Relaxed surfaces of Ba2Sb2O7 (Imma)

Miller indices refer to the conventional cell with roughly a = 7.7 Å, b = 10.7 Å, c = 8.1 Å. A slab's termination, or an adsorbate's site, needn't be the most stable one. Unless it was free, the lattice is the bulk crystal's, which may come from another functional.

A (110) slab (16 Ba, 56 O and 16 Sb atoms), relaxed in r2SCAN with the first 38 atoms held:
88
Lattice="7.6761 0 0 -0.6389 13.6443 0 0 0 28.255" pbc="T T F"
O 5.715 0.744 12.022
O 1.557 7.566 12.022
O -0.181 5.281 12.093
O 3.338 12.103 12.093
Ba 0.013 2.347 12.571
Ba 3.851 2.347 12.571
Sb 1.772 5.758 12.571
Sb 5.61 5.758 12.571
Ba -0.307 9.169 12.571
Ba 3.531 9.169 12.571
Sb 1.452 12.58 12.571
Sb 5.29 12.58 12.571
O 3.725 6.234 13.048
O -0.433 13.056 13.048
O 1.986 3.949 13.119
O 5.505 10.772 13.119
O 5.582 4.115 13.715
O 1.424 10.937 13.715
O 2.658 0.172 14.127
O 6.176 6.994 14.127
O 1.332 6.203 14.54
O 4.85 13.025 14.54
O 7.285 2.5 15.136
O 3.127 9.322 15.136
O 4.457 2.003 15.207
O 0.3 8.825 15.207
Ba 0.179 0.109 15.684
Sb 4.017 0.109 15.684
Ba 1.938 3.52 15.684
Sb 5.776 3.52 15.684
Sb -0.141 6.931 15.684
Ba 3.697 6.931 15.684
Sb 1.618 10.342 15.684
Ba 5.456 10.342 15.684
O 4.267 4.539 16.233
O 7.095 5.037 16.162
O 0.11 11.362 16.233
O 2.937 11.859 16.162
O 5.819 11.707 8.185
O 4.968 3.895 8.41
O 6.743 7.034 8.623
O 1.009 10.492 8.554
O 3.494 0.439 8.689
Ba 6.069 0.669 8.996
O 3.996 6.493 9.147
O 0.201 13.262 9.105
Ba 1.449 8.091 9.177
Ba 3.31 11.532 9.207
Ba 7.275 4.623 9.312
Sb -0.466 11.358 9.45
O 0.456 2.24 9.51
Sb 2.001 1.109 9.592
Sb 5.382 7.929 9.572
Sb 3.764 4.588 9.672
O 3.877 9.067 9.7
O 6.67 9.396 9.998
O 3.063 2.779 10.086
O 2.113 5.263 10.537
O 5.762 12.12 10.698
O 5.095 4.51 11.117
O 0.872 11.35 11.103
O 5.602 7.382 11.447
O 2.096 0.656 11.498
O 2.544 0.919 16.788
O 6.033 7.644 16.779
O 5.384 0.008 17.117
O 1.195 6.866 17.166
O 1.826 9.752 17.571
O 6.075 2.949 17.715
O 0.204 0.913 18.24
O 3.768 7.722 18.199
Sb 5.898 1.172 18.588
O 5.438 9.965 18.559
Sb 2.169 1.285 18.68
O 1.768 3.141 18.69
Sb 5.679 8.076 18.663
Sb 1.854 8.152 18.83
Ba 0.022 5.067 18.888
O 4.076 1.87 19.079
Ba 3.833 4.798 19.086
O -0.133 8.457 19.141
Ba 0.012 11.186 19.12
Ba 3.538 11.531 19.183
O 5.689 6.461 19.649
O 1.639 13.304 19.588
O 1.937 6.437 19.715
O 5.317 13.457 19.874
O 2.21 9.53 20.101

A (100) slab (12 Ba, 42 O and 12 Sb atoms), relaxed in r2SCAN:
66
Lattice="7.9891 0 0 0 10.6183 0 0 0 27.333" pbc="T T F"
Ba 7.485 7.964 7.795
Sb 5.986 2.655 8.14
O 7.184 1.186 8.354
O 7.184 4.123 8.354
O 1.016 6.234 8.484
O 1.016 9.694 8.484
Ba 3.734 5.575 9.644
O 6.343 6.371 9.592
O 6.343 9.557 9.592
Ba 3.734 10.353 9.644
Sb 7.934 0.047 9.818
Sb 7.934 5.262 9.818
O 1.615 1.02 9.904
O 5.087 2.655 9.912
O 1.615 4.289 9.904
O 2.953 7.964 10.094
O 7.269 1.257 11.321
O 7.269 4.052 11.321
O 0.514 6.582 11.337
O 0.514 9.346 11.337
Ba 5.833 7.964 11.648
Ba 2.103 2.655 11.673
Sb 5.9 2.655 11.77
Sb 1.933 7.964 11.759
O 4.548 1.235 12.134
O 4.548 4.074 12.134
O 3.279 6.505 12.198
O 3.279 9.423 12.198
Sb 3.952 0.01 13.666
O 2.295 1.012 13.666
O 6.655 2.655 13.666
O 2.295 4.297 13.666
Sb 3.952 5.299 13.666
Ba 7.953 5.317 13.666
O 5.606 6.275 13.666
O 1.183 7.964 13.666
O 5.606 9.652 13.666
Ba 7.953 10.61 13.666
O 3.279 6.505 15.135
O 3.279 9.423 15.135
O 4.548 1.235 15.199
O 4.548 4.074 15.199
Sb 5.9 2.655 15.563
Sb 1.933 7.964 15.574
Ba 2.103 2.655 15.66
Ba 5.833 7.964 15.685
O 7.269 1.257 16.012
O 7.269 4.052 16.012
O 0.514 6.582 15.996
O 0.514 9.346 15.996
O 2.953 7.964 17.239
O 1.615 1.02 17.429
O 5.087 2.655 17.421
O 1.615 4.289 17.429
Sb 7.934 0.047 17.515
Sb 7.934 5.262 17.515
Ba 3.734 5.575 17.689
O 6.343 6.371 17.741
O 6.343 9.557 17.741
Ba 3.734 10.353 17.689
O 1.016 6.234 18.849
O 1.016 9.694 18.849
O 7.184 1.186 18.979
O 7.184 4.123 18.979
Sb 5.986 2.655 19.193
Ba 7.485 7.964 19.538

A (110) slab (8 Ba, 28 O and 8 Sb atoms), relaxed in r2SCAN with the first 19 atoms held:
44
Lattice="7.6761 0 0 -3.5186 6.8222 0 0 0 27.8429" pbc="T T F"
O 4.395 4.738 12.022
O -0.453 4.24 12.093
Sb -0.013 2.347 12.571
Ba 3.826 2.347 12.571
Sb -1.772 5.758 12.571
Ba 2.066 5.758 12.571
O 0.428 0.453 13.048
O -0.263 6.777 13.119
O 1.46 3.075 13.715
O 6.305 2.283 14.127
O -1.966 5.162 14.54
O 2.115 5.328 15.136
O 3.853 3.043 15.207
Ba 3.66 0.109 15.684
Ba 7.498 0.109 15.684
Sb 1.9 3.52 15.684
Sb 5.738 3.52 15.684
O 1.686 1.712 16.233
O -0.053 3.996 16.162
O -1.158 6.647 8.198
O 2.06 2.891 8.578
O 5.838 2.889 8.748
Ba 0.146 4.536 9.089
Ba 4.185 4.868 9.085
O -0.018 0.812 9.152
Sb 1.95 1.195 9.495
Sb 5.799 1.241 9.643
O 2.015 6.173 9.782
O 3.875 1.542 10.111
O -1.576 6.358 10.7
O 1.346 2.379 11.143
O 6.152 1.577 11.556
O 5.733 1.894 16.886
O -2.453 4.771 17.182
O 2.295 4.02 17.739
O 3.285 6.651 18.312
Sb 3.932 4.738 18.671
O 4.064 0.177 18.783
Sb 5.55 1.374 18.761
Ba -0.18 4.556 18.859
Ba 1.682 1.273 19.036
O 4.223 2.826 19.245
O -0.694 2.178 19.704
O -2.387 5.544 19.773

A (211) slab (16 Ba, 56 O and 16 Sb atoms), relaxed in r2SCAN with the first 32 atoms held:
88
Lattice="7.6761 0 0 -3.1866 12.9004 0 0 0 28.9476" pbc="T T F"
O -1.404 6.396 12.234
O 0.186 12.887 12.338
O 0.545 0.457 12.515
O 4.105 4.735 12.49
O -0.732 10.191 13.174
O 2.099 11.083 13.195
Sb 2.054 1.085 13.488
Ba 5.892 1.085 13.488
Ba 0.46 7.535 13.488
Ba 4.298 7.535 13.488
O 6.498 3.987 13.781
O 1.653 4.879 13.802
O 3.562 1.713 14.461
O 4.492 10.336 14.487
O 0.735 2.183 14.639
O 2.325 8.674 14.742
O -1.327 12.513 14.925
Sb 0.294 4.072 15.135
Ba 4.132 4.072 15.135
Sb -1.299 10.522 15.135
Sb 2.539 10.522 15.135
O -1.271 8.531 15.345
O 2.754 12.371 15.527
O -0.146 5.961 15.631
O 4.702 6.432 15.809
O 0.586 10.709 15.783
O 6.612 3.265 16.468
O 1.767 4.157 16.489
Ba 0.128 0.609 16.781
Ba 3.966 0.609 16.781
Sb -1.465 7.06 16.781
Ba 2.373 7.06 16.781
O 4.366 3.937 7.61
O -1.267 9.92 7.704
O 0.826 11.891 8.254
O 1.855 0.481 8.593
O 6.179 0.45 8.623
Ba 0.436 5.039 8.603
Sb -1.11 11.511 8.619
O 3.554 6.92 8.803
O 2.386 9.567 8.799
Sb 2.633 11.493 8.926
Sb 4.106 5.131 8.977
O 0.813 7.252 9.23
O 4.575 11.286 9.305
Ba 4.056 1.526 9.502
Ba -1.563 8.301 9.669
O 5.789 5.294 9.844
O 2.701 4.204 9.927
Sb 2.271 8.088 10.148
Ba 0.246 1.55 10.223
O -0.784 10.958 10.503
O 2.097 11.81 10.776
O 3.877 8.58 11.04
O 5.753 2.797 11.22
O 0.34 4.341 11.153
O 1.01 9.111 11.335
O 2.217 6.495 11.569
Sb 2.2 4.529 11.931
Sb 6.091 4.554 11.896
Sb 0.629 11.012 11.926
O 2.251 2.555 12.036
Ba 4.522 10.925 11.955
O 2.948 9.98 17.012
O -1.917 10.829 17.013
O 4.139 3.388 17.717
O 0.022 7.63 17.892
O 4.869 8.04 17.869
O 2.051 1.609 18.127
O 5.977 5.612 18.106
Sb 5.996 3.638 18.427
Sb 4.386 9.909 18.435
Sb 2.225 3.53 18.489
O 5.954 1.583 18.609
Ba 0.518 10.052 18.598
O 0.248 3.665 18.849
O 2.375 5.474 18.85
O 3.807 11.917 18.826
O 3 9.01 19.488
O -1.851 10.05 19.672
O 1.033 12.503 19.938
Sb 5.998 0.184 19.951
Ba 0.185 5.884 20.011
Ba 4.268 6.575 19.986
O 5.69 4.264 20.209
O 2.515 3.175 20.347
Ba 1.933 0.845 20.665
O 7.034 0.615 21.404

A (121) slab (12 Ba, 42 O and 12 Sb atoms), relaxed in r2SCAN with the first 22 atoms held:
66
Lattice="7.6761 0 0 -0.3069 11.0837 0 0 0 26.5138" pbc="T T F"
O 5.489 4.093 11.733
O 6.144 1.431 11.824
O 2.063 1.903 12.224
Ba 0.179 5.338 12.271
Sb 4.017 5.338 12.271
O 5.97 8.774 12.318
Ba 0.025 10.88 12.271
Ba 3.863 10.88 12.271
O 1.889 9.246 12.718
O 2.544 6.584 12.809
O 5.375 6.161 13.595
O 3.576 4.04 13.73
O 0.748 3.668 14.069
O 0.151 7.396 14.06
Sb 2.257 2.517 14.188
Ba 6.095 2.517 14.188
Sb 2.104 8.059 14.188
Sb 5.942 8.059 14.188
O 3.766 1.365 14.307
O 4.057 8.721 14.315
O 0.939 0.993 14.645
O 6.508 9.956 14.781
O 0.934 10.916 7.238
Ba 3.723 0.718 8.101
Ba 7.419 5.556 8.236
O 1.81 6.675 8.235
Ba 3.756 5.368 8.324
O 5.53 7.354 8.442
O 2.3 2.997 8.537
Sb 0.232 0.039 8.765
O 5.614 3.688 8.828
O 6.353 1.106 8.88
O 7.263 9.56 9.784
O 1.606 0.665 9.976
O 4.356 9.442 10.071
Ba 2.017 8.099 10.248
Sb 5.71 8.072 10.232
O 4.014 1.893 10.348
Sb 2.126 2.691 10.413
Sb 5.905 2.663 10.382
O 0.191 3.254 10.45
O 7.284 6.994 10.485
O 4.387 6.609 10.808
O 2.671 4.522 10.991
O 1.725 9.573 15.524
O 2.301 6.993 15.79
O 5.941 7.374 16.037
Sb 0.222 10.708 16.037
O 2.355 3.119 16.113
Ba 4.03 10.68 16.163
Ba 4.107 5.287 16.342
Ba 0.347 5.433 16.336
O 6.677 0.897 16.524
O 6.117 3.663 16.682
O 1.96 0.515 17.346
O -0.192 9.495 17.481
Sb 6.257 2.209 17.856
Sb 2.311 2.358 17.884
Sb 5.981 8.05 17.93
O 4.371 1.702 18.091
O 4.797 9.495 18.25
O 4.537 6.834 18.309
Ba 2.222 8.23 18.298
O -0.162 7.047 18.446
O 0.334 2.5 18.614
O 2.659 4.018 18.626
